Relaxed structures from a DFT study of an adatom of O on free-standing monolayer WSe2 (2H) under 4% biaxial tension

They can include metastable forms and reference structures, such as a clean host or a free molecule. Learned potentials proposed many of the starting structures, and made any amorphous part.

A slab (OSe72W36, charge +2), relaxed in r2SCAN+rVV10:
109
Lattice="20.5869 0 0 -10.2934 17.8287 0 0 0 19" pbc="T T F"
Se 6.864 7.91 7.732
Se 10.296 7.903 7.732
Se 13.728 7.912 7.73
Se -3.431 7.952 7.732
Se 3.437 7.95 7.734
Se -5.135 10.898 7.727
Se -1.711 10.92 7.735
Se 1.715 10.919 7.734
Se 5.14 10.896 7.726
Se 8.576 10.873 7.723
Se 12.017 10.874 7.724
Se -6.837 13.848 7.745
Se 6.843 13.846 7.741
Se 3.431 13.885 7.748
Se 3.403 1.99 7.831
Se 6.85 1.982 7.785
Se 10.295 1.982 7.771
Se 13.74 1.982 7.78
Se 17.19 1.99 7.825
Se 5.146 4.94 7.777
Se 8.577 4.939 7.754
Se 12.014 4.94 7.751
Se 15.446 4.941 7.772
Se -1.715 5.005 7.777
Se 1.721 5.003 7.78
Se 0.003 7.951 7.758
Se 10.297 13.837 7.751
Se -3.427 13.886 7.752
Se 0.001 13.889 7.752
Se -8.593 16.814 7.85
Se 8.601 16.813 7.846
Se -5.172 16.859 7.812
Se -1.721 16.854 7.77
Se 1.724 16.854 7.767
Se 5.177 16.859 7.805
Se 0.003 1.929 8.134
W -5.151 8.924 9.348
W 5.156 8.923 9.349
W 8.581 8.901 9.347
W 12.012 8.901 9.346
W 10.296 11.845 9.347
W 6.857 11.86 9.347
W 13.735 11.861 9.349
W 6.868 0.009 9.406
W 10.296 0 9.388
W 13.724 0.009 9.4
W 5.142 2.964 9.419
W 8.579 2.974 9.39
W 12.013 2.974 9.387
W 15.45 2.964 9.412
W 6.869 5.947 9.371
W 10.296 5.933 9.365
W 13.723 5.948 9.367
W -3.447 6.003 9.375
W 0.003 5.99 9.398
W 3.451 6.002 9.379
W -1.722 8.951 9.36
W 1.727 8.95 9.36
W -3.428 11.896 9.358
W 0.003 11.902 9.361
W 3.433 11.896 9.356
W -5.141 14.841 9.386
W 5.146 14.841 9.38
W 8.551 14.78 9.382
W 12.041 14.781 9.386
W -1.713 14.868 9.378
W 1.718 14.868 9.375
W -1.797 3.126 9.476
W 1.801 3.125 9.479
W -6.875 17.824 9.466
W 6.88 17.824 9.459
W 10.295 17.618 9.591
Se 6.875 1.989 11.026
Se 10.297 1.985 11.005
Se 13.719 1.988 11.02
Se 5.162 4.982 11.003
Se 8.584 4.962 10.995
Se 12.01 4.962 10.993
Se 15.43 4.98 10.998
Se 6.869 7.932 10.977
Se 10.296 7.92 10.971
Se 13.723 7.931 10.975
Se -3.447 7.981 10.985
Se 0.002 7.989 10.987
Se 3.451 7.982 10.987
Se -5.142 10.891 10.973
Se -1.714 10.92 10.982
Se 1.72 10.92 10.981
Se 5.147 10.892 10.972
Se 8.578 10.868 10.967
Se 12.014 10.868 10.968
Se -6.832 13.798 10.997
Se 6.836 13.799 10.993
Se 10.295 13.789 10.987
Se -3.421 13.86 10.995
Se 0.004 13.873 10.989
Se 3.427 13.861 10.991
Se -5.124 16.819 11.027
Se -1.706 16.837 11.011
Se 1.714 16.837 11.008
Se 5.129 16.819 11.02
Se 3.438 1.999 11.076
Se 17.153 1.998 11.07
Se -1.775 5.121 11.054
Se 1.778 5.121 11.057
Se -8.489 16.65 11.077
Se 8.491 16.648 11.074
O -0.003 0.877 11.277
Se 0 2.633 11.271

A slab (OSe72W36, charge +2, net moment 2 μB), relaxed in r2SCAN+rVV10:
109
Lattice="20.5869 0 0 -10.2934 17.8287 0 0 0 19" pbc="T T F"
Se -3.435 7.944 7.736
Se 3.438 7.949 7.741
Se 6.863 7.909 7.735
Se 10.292 7.9 7.735
Se 13.724 7.907 7.735
Se -5.137 10.891 7.728
Se -1.713 10.916 7.74
Se 1.716 10.918 7.74
Se 5.142 10.898 7.734
Se 8.574 10.87 7.73
Se 12.012 10.87 7.729
Se -6.839 13.838 7.746
Se 3.388 1.982 7.85
Se 6.841 1.982 7.788
Se 10.289 1.98 7.772
Se 13.734 1.98 7.785
Se 17.181 1.986 7.83
Se 5.144 4.937 7.777
Se 8.573 4.936 7.758
Se 12.009 4.937 7.756
Se 15.442 4.939 7.777
Se -1.718 4.997 7.787
Se 1.715 5.015 7.777
Se 0 7.949 7.764
Se 6.847 13.848 7.755
Se 10.288 13.832 7.758
Se -3.43 13.88 7.757
Se 0 13.888 7.756
Se 3.433 13.885 7.758
Se -5.158 16.843 7.8
Se 8.592 16.81 7.846
Se -1.725 16.853 7.776
Se 1.723 16.853 7.774
Se 5.179 16.859 7.817
Se -8.588 16.806 7.866
Se -0.006 1.927 8.144
W 6.858 0.005 9.411
W 10.295 0.004 9.394
W 13.72 0.009 9.409
W 5.137 2.97 9.425
W 8.572 2.969 9.394
W 12.006 2.969 9.392
W 15.441 2.965 9.42
W 6.865 5.944 9.376
W 10.294 5.934 9.369
W 13.716 5.944 9.373
W -3.448 5.996 9.384
W 0.004 5.993 9.41
W 3.449 5.995 9.386
W -1.728 8.946 9.366
W 1.725 8.948 9.367
W 5.16 8.924 9.356
W 8.577 8.897 9.354
W 12.008 8.894 9.352
W 15.435 8.92 9.353
W 10.293 11.841 9.356
W -3.433 11.888 9.363
W 0.002 11.902 9.367
W 3.43 11.896 9.365
W 6.859 11.857 9.359
W 13.734 11.853 9.354
W -5.144 14.839 9.392
W 5.148 14.842 9.394
W 8.555 14.785 9.4
W 12.038 14.761 9.393
W -1.716 14.864 9.383
W 1.715 14.864 9.383
W 18.765 3.118 9.488
W 1.791 3.164 9.492
W -6.837 17.798 9.467
W 6.883 17.825 9.473
W 10.273 17.591 9.61
Se 6.867 1.988 11.033
Se 10.291 1.984 11.014
Se 13.71 1.987 11.029
Se 5.162 4.98 11.013
Se 8.58 4.959 11
Se 12.004 4.959 10.999
Se 15.424 4.978 11.007
Se 6.868 7.929 10.985
Se 10.294 7.916 10.979
Se 13.72 7.927 10.981
Se -3.451 7.976 10.993
Se -0.002 7.993 10.997
Se 3.453 7.981 10.993
Se -5.143 10.884 10.981
Se -1.718 10.916 10.988
Se 1.718 10.919 10.99
Se 5.146 10.891 10.982
Se 8.576 10.862 10.979
Se 12.013 10.862 10.975
Se -6.832 13.785 11.005
Se 6.837 13.799 11.008
Se 10.292 13.78 11.002
Se -3.423 13.854 11
Se 0 13.871 10.999
Se 3.424 13.86 11.002
Se -5.11 16.805 11.049
Se -1.71 16.836 11.016
Se 1.71 16.837 11.017
Se 5.127 16.818 11.035
Se 3.42 1.993 11.082
Se 17.132 1.998 11.088
Se -1.778 5.119 11.07
Se 1.78 5.144 11.078
Se -8.473 16.625 11.081
Se 8.48 16.655 11.106
O 0.166 0.907 11.207
Se -0.03 2.659 11.272

A slab (OSe72W36, charge +1, net moment 1 μB), relaxed in r2SCAN+rVV10:
109
Lattice="20.5869 0 0 -10.2934 17.8287 0 0 0 19" pbc="T T F"
Se 8.576 4.936 7.745
Se 12.012 4.936 7.745
Se -3.433 7.947 7.724
Se 0.001 7.948 7.749
Se 3.434 7.948 7.724
Se 6.862 7.908 7.723
Se 10.294 7.9 7.723
Se 13.726 7.908 7.723
Se -5.137 10.895 7.719
Se -1.713 10.918 7.725
Se 1.714 10.918 7.725
Se 5.138 10.896 7.719
Se 8.574 10.872 7.717
Se 12.014 10.872 7.717
Se -6.84 13.846 7.739
Se 6.841 13.846 7.739
Se 10.294 13.837 7.749
Se -3.429 13.883 7.743
Se 0.001 13.888 7.744
Se 3.43 13.884 7.743
Se 3.399 1.985 7.826
Se 6.848 1.979 7.777
Se 10.294 1.979 7.764
Se 13.74 1.979 7.778
Se 17.188 1.985 7.826
Se 5.144 4.937 7.767
Se 15.445 4.937 7.768
Se -1.716 4.999 7.771
Se 1.718 5 7.771
Se -8.597 16.811 7.846
Se 8.598 16.811 7.847
Se -5.175 16.856 7.805
Se -1.722 16.852 7.762
Se 1.724 16.852 7.763
Se 5.177 16.857 7.806
Se 0 1.923 8.128
W -5.152 8.921 9.341
W 5.153 8.921 9.341
W 8.578 8.898 9.34
W 12.01 8.898 9.34
W 10.294 11.843 9.343
W -3.428 11.893 9.35
W 3.43 11.894 9.35
W 6.855 11.858 9.343
W 13.733 11.858 9.343
W 6.867 0.005 9.399
W 10.294 -0.001 9.383
W 13.722 0.005 9.4
W 5.14 2.963 9.412
W 8.576 2.971 9.383
W 12.012 2.971 9.383
W 15.447 2.962 9.412
W 6.868 5.944 9.363
W 10.294 5.931 9.358
W 13.72 5.944 9.363
W -3.446 5.999 9.37
W 0.001 5.988 9.392
W 3.448 5.999 9.37
W -1.724 8.948 9.352
W 1.725 8.948 9.352
W 0.001 11.9 9.353
W -5.142 14.838 9.38
W 5.143 14.839 9.38
W 8.548 14.778 9.384
W 12.04 14.778 9.384
W -1.715 14.865 9.371
W 1.716 14.865 9.371
W -1.799 3.121 9.475
W 1.799 3.122 9.475
W -6.877 17.82 9.463
W 6.879 17.82 9.464
W 10.294 17.611 9.594
Se 6.872 1.986 11.02
Se 10.294 1.983 11.001
Se 13.715 1.985 11.02
Se 5.159 4.98 10.995
Se 8.581 4.96 10.989
Se 12.007 4.96 10.989
Se 15.429 4.98 10.995
Se 6.866 7.929 10.969
Se 10.294 7.917 10.965
Se 13.722 7.929 10.969
Se -3.447 7.979 10.979
Se 0.001 7.988 10.98
Se 3.449 7.979 10.979
Se -5.142 10.888 10.967
Se -1.716 10.917 10.975
Se 1.717 10.917 10.975
Se 5.143 10.888 10.967
Se 8.575 10.864 10.963
Se 12.013 10.864 10.963
Se -6.831 13.794 10.993
Se 6.833 13.795 10.993
Se 10.294 13.785 10.986
Se -3.422 13.856 10.989
Se 0.001 13.87 10.985
Se 3.423 13.856 10.989
Se -5.123 16.814 11.024
Se -1.708 16.834 11.006
Se 1.709 16.834 11.007
Se 5.125 16.814 11.024
Se 3.437 1.996 11.071
Se 17.15 1.996 11.072
Se -1.774 5.119 11.051
Se 1.776 5.12 11.051
Se -8.488 16.644 11.079
Se 8.49 16.645 11.079
O 0.007 0.873 11.283
Se 0 2.629 11.265

A slab (OSe72W36), relaxed in r2SCAN+rVV10:
109
Lattice="20.5869 0 0 -10.2934 17.8287 0 0 0 19" pbc="T T F"
Se 0.009 2.009 7.126
Se 6.865 1.981 7.149
Se 10.292 1.981 7.149
Se 17.148 2.009 7.126
Se 1.719 4.961 7.147
Se 5.149 4.954 7.149
Se 12.009 4.954 7.149
Se 15.438 4.961 7.147
Se 6.863 7.922 7.149
Se 10.295 7.922 7.149
Se 5.141 10.888 7.147
Se 12.016 10.888 7.147
Se 6.843 13.846 7.125
Se 10.314 13.846 7.126
Se -8.549 16.832 7.126
Se -5.137 16.836 7.147
Se 1.707 16.836 7.147
Se 5.119 16.832 7.126
Se 3.435 1.983 7.151
Se 13.722 1.983 7.151
Se -1.715 4.958 7.153
Se 8.579 4.952 7.152
Se -3.43 7.926 7.151
Se 0 7.926 7.151
Se 3.431 7.924 7.153
Se 13.726 7.924 7.153
Se -5.144 10.894 7.151
Se -1.715 10.895 7.154
Se 1.714 10.894 7.151
Se 8.579 10.892 7.151
Se -6.857 13.864 7.153
Se -3.428 13.865 7.151
Se -0.001 13.865 7.151
Se 3.427 13.864 7.153
Se -1.715 16.837 7.153
Se 8.578 16.839 7.19
W 0.07 0.04 8.742
W 17.087 0.04 8.742
W 8.579 14.777 8.742
W 6.864 0.001 8.772
W 10.293 0.001 8.772
W 1.712 2.981 8.765
W 5.151 2.974 8.77
W 8.578 2.97 8.771
W 12.006 2.974 8.77
W 15.445 2.981 8.765
W 18.872 2.966 8.764
W -3.435 5.947 8.771
W 0.005 5.947 8.771
W 3.433 5.943 8.772
W 6.862 5.943 8.771
W 10.295 5.943 8.771
W 13.724 5.943 8.771
W -5.144 8.915 8.773
W -1.715 8.913 8.774
W 1.715 8.915 8.773
W 5.148 8.913 8.771
W 8.579 8.91 8.77
W 12.009 8.913 8.771
W -6.86 11.88 8.771
W -3.431 11.886 8.774
W 0.001 11.886 8.774
W 3.431 11.88 8.771
W 6.852 11.885 8.765
W 10.305 11.885 8.765
W -5.141 14.859 8.771
W -1.715 14.855 8.773
W 1.711 14.859 8.771
W 5.152 14.86 8.763
W 12.005 14.86 8.763
W -6.855 17.82 8.765
W 3.425 17.82 8.765
Se 8.578 16.838 10.228
Se 0.006 1.985 10.39
Se 3.432 1.981 10.383
Se 6.863 1.982 10.393
Se 10.294 1.982 10.393
Se 13.726 1.981 10.383
Se 17.151 1.985 10.39
Se -1.715 4.949 10.385
Se 1.718 4.955 10.393
Se 5.148 4.952 10.393
Se 8.579 4.952 10.391
Se 12.009 4.952 10.393
Se 15.439 4.955 10.393
Se -3.43 7.924 10.395
Se 0.001 7.924 10.395
Se 3.432 7.924 10.392
Se 6.864 7.923 10.393
Se 10.294 7.923 10.392
Se 13.725 7.924 10.392
Se -5.146 10.895 10.395
Se -1.715 10.895 10.394
Se 1.716 10.895 10.395
Se 5.146 10.893 10.393
Se 8.579 10.896 10.383
Se 12.011 10.893 10.393
Se -6.865 13.869 10.385
Se -3.431 13.867 10.395
Se 0.001 13.867 10.395
Se 3.435 13.869 10.385
Se 6.862 13.86 10.39
Se 10.295 13.86 10.39
Se -8.571 16.841 10.39
Se -5.143 16.838 10.393
Se -1.715 16.839 10.392
Se 1.713 16.838 10.393
Se 5.141 16.841 10.39
O 8.577 16.837 11.875

A slab (OSe72W36), relaxed in r2SCAN+rVV10:
109
Lattice="20.5869 0 0 -10.2934 17.8287 0 0 0 19" pbc="T T F"
Se 8.578 4.941 7.742
Se 12.011 4.941 7.743
Se -3.436 7.949 7.726
Se 0 7.949 7.749
Se 6.864 7.912 7.729
Se 10.294 7.905 7.732
Se 13.724 7.911 7.73
Se 3.436 7.95 7.725
Se -5.14 10.894 7.727
Se -1.714 10.914 7.732
Se 1.715 10.915 7.732
Se 5.14 10.894 7.727
Se 8.575 10.871 7.724
Se 12.013 10.87 7.724
Se -6.842 13.842 7.732
Se 6.842 13.843 7.732
Se 10.293 13.831 7.739
Se -3.43 13.877 7.741
Se 0.001 13.881 7.743
Se 3.431 13.878 7.742
Se 3.402 1.985 7.801
Se 6.851 1.978 7.76
Se 10.295 1.979 7.752
Se 13.737 1.978 7.763
Se 17.185 1.986 7.803
Se 5.147 4.94 7.756
Se 15.441 4.94 7.758
Se -1.717 5 7.754
Se 1.717 5 7.753
Se -8.602 16.811 7.82
Se -1.721 16.846 7.75
Se 1.724 16.846 7.752
Se 8.604 16.811 7.822
Se -5.177 16.854 7.787
Se 5.179 16.855 7.789
Se 0 1.921 8.085
W 5.153 8.92 9.348
W 15.435 8.92 9.349
W 10.294 11.845 9.347
W 6.857 11.861 9.348
W 13.731 11.861 9.348
W 6.866 0.002 9.382
W 13.723 0.002 9.385
W 5.143 2.961 9.393
W 8.575 2.969 9.372
W 12.013 2.969 9.373
W 15.444 2.962 9.396
W 6.868 5.942 9.361
W 10.294 5.932 9.36
W 13.719 5.942 9.363
W -3.443 5.994 9.362
W 0 5.984 9.382
W 3.444 5.994 9.361
W -1.725 8.944 9.356
W 1.726 8.944 9.356
W 8.577 8.899 9.35
W 12.011 8.899 9.35
W -3.429 11.892 9.355
W 0 11.898 9.358
W 3.43 11.892 9.355
W -5.143 14.841 9.371
W 5.144 14.842 9.373
W 8.55 14.781 9.372
W 12.037 14.78 9.372
W -1.716 14.863 9.366
W 1.717 14.863 9.366
W -6.882 17.821 9.441
W 0.001 17.827 9.371
W 6.884 17.821 9.443
W 1.8 3.115 9.451
W 18.786 3.115 9.453
W 10.295 17.614 9.573
Se 3.436 1.991 11.05
Se 6.87 1.981 11.005
Se 10.293 1.98 10.99
Se 13.717 1.982 11.007
Se 5.156 4.969 10.985
Se 8.58 4.952 10.986
Se 12.008 4.953 10.987
Se 15.433 4.97 10.987
Se -1.772 5.106 11.038
Se 1.773 5.106 11.037
Se 6.864 7.923 10.975
Se 10.294 7.915 10.974
Se 13.723 7.923 10.976
Se -3.446 7.967 10.981
Se 0 7.977 10.981
Se 3.447 7.967 10.979
Se -5.144 10.89 10.973
Se -1.716 10.914 10.98
Se 1.717 10.914 10.98
Se 5.145 10.89 10.973
Se 8.575 10.87 10.971
Se 12.012 10.87 10.971
Se -6.835 13.807 10.989
Se 6.836 13.807 10.989
Se 10.294 13.797 10.98
Se -3.425 13.862 10.987
Se 0 13.873 10.984
Se 3.426 13.862 10.987
Se -5.128 16.82 11.01
Se -1.711 16.837 10.995
Se 1.712 16.836 10.996
Se 5.131 16.82 11.012
Se 17.152 1.991 11.053
Se -8.49 16.652 11.063
Se 8.493 16.653 11.064
Se 0 2.626 11.239
O 0.005 0.874 11.276

A slab (OSe72W36), relaxed in HSE06:
109
Lattice="20.5122 0 0 -10.2561 17.7641 0 0 0 19" pbc="T T F"
Se 0.008 2 7.131
Se 17.085 2 7.131
Se 1.712 4.943 7.15
Se 15.382 4.943 7.15
Se 5.122 10.849 7.15
Se 11.972 10.849 7.15
Se 6.819 13.796 7.132
Se 10.274 13.796 7.132
Se -8.52 16.771 7.131
Se -5.119 16.775 7.15
Se 1.7 16.775 7.15
Se 5.101 16.771 7.131
Se 3.421 1.975 7.154
Se 6.839 1.974 7.152
Se 10.255 1.974 7.152
Se 13.672 1.975 7.155
Se -1.709 4.938 7.157
Se 5.129 4.936 7.152
Se 8.547 4.934 7.154
Se 11.964 4.936 7.152
Se -3.418 7.897 7.154
Se 0 7.897 7.154
Se 3.418 7.896 7.155
Se 6.837 7.894 7.152
Se 10.257 7.894 7.152
Se 13.676 7.896 7.155
Se -5.126 10.855 7.154
Se -1.709 10.856 7.157
Se 1.707 10.855 7.154
Se 8.547 10.853 7.155
Se -6.834 13.815 7.157
Se -3.417 13.815 7.154
Se -0.002 13.815 7.154
Se 3.416 13.814 7.157
Se -1.71 16.776 7.155
Se 8.546 16.777 7.197
W 0.067 0.038 8.747
W 17.026 0.038 8.747
W 8.546 14.727 8.747
W 6.838 0.001 8.77
W 10.255 0.001 8.77
W 1.705 2.971 8.765
W 5.132 2.963 8.769
W 8.547 2.959 8.77
W 11.961 2.963 8.769
W 15.388 2.971 8.765
W 18.803 2.953 8.765
W 0.005 5.925 8.771
W 3.42 5.921 8.77
W 6.836 5.922 8.77
W 10.257 5.922 8.77
W 13.674 5.921 8.771
W 17.09 5.925 8.771
W -5.126 8.883 8.772
W -1.709 8.881 8.773
W 1.707 8.883 8.772
W 5.129 8.881 8.77
W 8.547 8.878 8.769
W 11.965 8.881 8.771
W -3.42 11.843 8.773
W 0.001 11.843 8.773
W 3.418 11.837 8.771
W 6.826 11.842 8.765
W 10.268 11.841 8.766
W 13.676 11.837 8.771
W -5.123 14.805 8.77
W -1.709 14.801 8.772
W 1.704 14.805 8.771
W 5.134 14.807 8.765
W 11.959 14.807 8.764
W -6.83 17.755 8.765
W 3.411 17.755 8.765
Se 8.546 16.777 10.231
Se 0.007 1.98 10.388
Se 3.419 1.973 10.379
Se 6.838 1.975 10.388
Se 10.256 1.974 10.388
Se 13.675 1.974 10.379
Se 17.086 1.98 10.388
Se -1.709 4.93 10.381
Se 1.711 4.938 10.389
Se 5.129 4.934 10.388
Se 8.547 4.934 10.386
Se 11.964 4.934 10.388
Se 15.382 4.938 10.389
Se -3.418 7.895 10.391
Se 0 7.895 10.391
Se 3.419 7.895 10.387
Se 6.838 7.894 10.388
Se 10.255 7.894 10.388
Se 13.675 7.895 10.388
Se -5.128 10.856 10.391
Se -1.709 10.856 10.389
Se 1.709 10.856 10.391
Se 5.126 10.852 10.389
Se 8.547 10.856 10.38
Se 11.968 10.852 10.389
Se -6.841 13.819 10.381
Se -3.419 13.816 10.391
Se 0 13.816 10.391
Se 3.422 13.818 10.382
Se 6.836 13.807 10.388
Se 10.258 13.807 10.388
Se -8.536 16.78 10.388
Se -5.124 16.777 10.389
Se -1.71 16.777 10.387
Se 1.705 16.777 10.389
Se 5.118 16.78 10.388
O 8.545 16.775 11.869

A slab (OSe72W36, charge +2), relaxed in HSE06:
109
Lattice="20.5122 0 0 -10.2561 17.7641 0 0 0 19" pbc="T T F"
Se -3.42 7.917 7.736
Se 3.422 7.918 7.737
Se 6.839 7.882 7.734
Se 10.261 7.867 7.734
Se 13.675 7.874 7.736
Se -5.114 10.848 7.731
Se 8.541 10.827 7.73
Se 11.971 10.831 7.731
Se -1.708 10.872 7.74
Se 1.707 10.878 7.739
Se 5.122 10.854 7.73
Se -6.817 13.786 7.75
Se 3.383 1.971 7.836
Se 6.825 1.973 7.786
Se 10.262 1.967 7.773
Se 13.685 1.966 7.787
Se 17.118 1.978 7.834
Se 5.129 4.916 7.777
Se 8.544 4.914 7.757
Se 11.969 4.918 7.755
Se 15.39 4.916 7.778
Se -1.717 4.975 7.782
Se 1.711 4.99 7.78
Se 0.002 7.913 7.764
Se -3.415 13.829 7.758
Se 0.005 13.832 7.757
Se 3.416 13.829 7.757
Se 6.815 13.795 7.753
Se 10.258 13.78 7.761
Se -5.144 16.785 7.81
Se -1.716 16.785 7.775
Se 1.718 16.789 7.775
Se 5.164 16.794 7.82
Se 8.565 16.746 7.859
Se -8.566 16.751 7.864
Se 0 1.914 8.145
W 5.131 8.886 9.35
W 8.554 8.858 9.349
W 11.967 8.867 9.349
W 6.842 0.012 9.406
W 13.677 -0.001 9.408
W 5.11 2.943 9.415
W 15.38 2.948 9.418
W 8.554 2.951 9.389
W 11.967 2.964 9.39
W 6.843 5.929 9.369
W 10.252 5.905 9.365
W 13.674 5.915 9.371
W -3.433 5.979 9.38
W -0.003 5.957 9.402
W 3.445 5.971 9.377
W -1.714 8.907 9.363
W 1.718 8.919 9.361
W 15.376 8.882 9.351
W 3.424 11.844 9.36
W 6.83 11.818 9.352
W 10.249 11.793 9.352
W 13.692 11.805 9.352
W -3.416 11.851 9.36
W -0.004 11.851 9.364
W 8.525 14.716 9.393
W 11.998 14.73 9.39
W -5.133 14.777 9.388
W -1.701 14.803 9.38
W 1.711 14.814 9.381
W 5.118 14.78 9.39
W -0.005 17.757 9.391
W 17.116 -0.001 9.474
W 1.793 3.13 9.478
W 18.715 3.1 9.481
W -6.828 17.742 9.463
W 10.239 17.538 9.607
Se 6.847 1.981 11.021
Se 10.26 1.972 11.006
Se 13.66 1.974 11.024
Se 8.548 4.937 10.99
Se 11.962 4.941 10.994
Se 5.146 4.958 10.998
Se 15.373 4.958 11
Se -3.435 7.947 10.987
Se 3.437 7.946 10.984
Se 6.843 7.901 10.974
Se 10.26 7.883 10.972
Se 13.67 7.894 10.975
Se 0.003 7.952 10.986
Se -5.12 10.841 10.975
Se 5.127 10.845 10.974
Se 8.542 10.818 10.969
Se 11.969 10.823 10.968
Se -1.711 10.871 10.982
Se 1.712 10.876 10.982
Se -6.81 13.737 10.997
Se 6.807 13.743 10.999
Se 10.259 13.729 10.991
Se -3.409 13.804 10.993
Se 0.004 13.815 10.992
Se 3.409 13.802 10.995
Se -5.096 16.747 11.027
Se -1.704 16.769 11.01
Se 1.703 16.773 11.011
Se 5.11 16.752 11.029
Se 3.421 1.986 11.07
Se 17.075 1.994 11.077
Se -1.773 5.091 11.057
Se 1.776 5.105 11.057
Se -8.454 16.583 11.079
Se 8.454 16.576 11.088
O 0.041 0.877 11.27
Se -0.004 2.621 11.263

A slab (OSe72W36, charge -1, net moment 1 μB), relaxed in r2SCAN+rVV10:
109
Lattice="20.5869 0 0 -10.2934 17.8287 0 0 0 19" pbc="T T F"
Se 3.431 7.947 7.736
Se 6.86 7.9 7.74
Se 10.294 7.894 7.742
Se 13.728 7.902 7.742
Se -3.434 7.958 7.735
Se -5.137 10.898 7.732
Se -1.714 10.924 7.739
Se 1.712 10.921 7.738
Se 5.137 10.891 7.733
Se 8.573 10.865 7.733
Se 12.015 10.866 7.734
Se 3.389 1.98 7.844
Se 6.842 1.974 7.797
Se 10.293 1.976 7.783
Se 13.748 1.975 7.8
Se 5.137 4.931 7.787
Se 8.574 4.93 7.764
Se 12.015 4.929 7.765
Se 15.454 4.935 7.788
Se -1.715 5.019 7.774
Se 1.71 5 7.782
Se 0.001 7.956 7.763
Se -6.84 13.844 7.751
Se 6.84 13.841 7.756
Se 10.298 13.829 7.762
Se -3.432 13.886 7.76
Se -0.002 13.891 7.758
Se 3.427 13.882 7.758
Se 5.171 16.848 7.815
Se -5.181 16.857 7.823
Se -1.726 16.851 7.779
Se 1.722 16.85 7.781
Se 17.2 1.973 7.856
Se -8.596 16.803 7.856
Se 8.595 16.798 7.857
Se -0.012 1.917 8.155
W 5.135 2.958 9.43
W 8.572 2.966 9.4
W 12.014 2.965 9.401
W 15.455 2.962 9.431
W 6.864 5.936 9.379
W 10.294 5.926 9.375
W 13.725 5.937 9.38
W -3.435 6.016 9.383
W -0.003 5.998 9.404
W 3.437 6.001 9.383
W -5.151 8.927 9.355
W 5.15 8.917 9.355
W 8.575 8.891 9.355
W 12.011 8.892 9.355
W -1.727 8.956 9.364
W 1.726 8.954 9.364
W 10.293 11.837 9.357
W -3.43 11.895 9.363
W -0.001 11.905 9.366
W 3.427 11.891 9.363
W 6.853 11.851 9.356
W 13.736 11.857 9.357
W -5.146 14.839 9.395
W 5.137 14.838 9.394
W 8.553 14.765 9.398
W 12.044 14.768 9.398
W -1.717 14.866 9.386
W 1.713 14.862 9.385
W -3.429 17.827 9.416
W -0.003 17.825 9.4
W 3.431 17.822 9.416
W 1.803 3.133 9.495
W -1.805 3.169 9.495
W -6.884 17.814 9.482
W 6.871 17.784 9.479
W 10.296 17.577 9.605
Se 6.868 1.98 11.035
Se 10.293 1.979 11.017
Se 13.722 1.98 11.033
Se 5.149 4.975 11.008
Se 8.579 4.954 11.004
Se 12.01 4.954 11.004
Se 15.442 4.979 11.007
Se 6.862 7.923 10.982
Se 10.294 7.912 10.979
Se 13.725 7.925 10.981
Se -3.447 7.99 10.992
Se 0.001 7.999 10.99
Se 3.444 7.979 10.991
Se -5.142 10.891 10.98
Se -1.716 10.923 10.986
Se 1.715 10.92 10.986
Se 5.141 10.885 10.978
Se 8.573 10.859 10.975
Se 12.014 10.86 10.974
Se -6.831 13.791 11.008
Se 6.831 13.789 11.002
Se 10.297 13.779 10.998
Se -3.424 13.858 11.002
Se -0.002 13.87 10.999
Se 3.42 13.853 11.002
Se -5.127 16.811 11.042
Se -1.711 16.831 11.022
Se 1.707 16.83 11.02
Se 5.118 16.802 11.046
Se 3.429 1.989 11.09
Se 17.164 1.977 11.078
Se -1.77 5.147 11.075
Se 1.768 5.126 11.069
Se -8.488 16.635 11.1
Se 8.487 16.629 11.095
O -0.005 0.873 11.268
Se -0.012 2.634 11.263
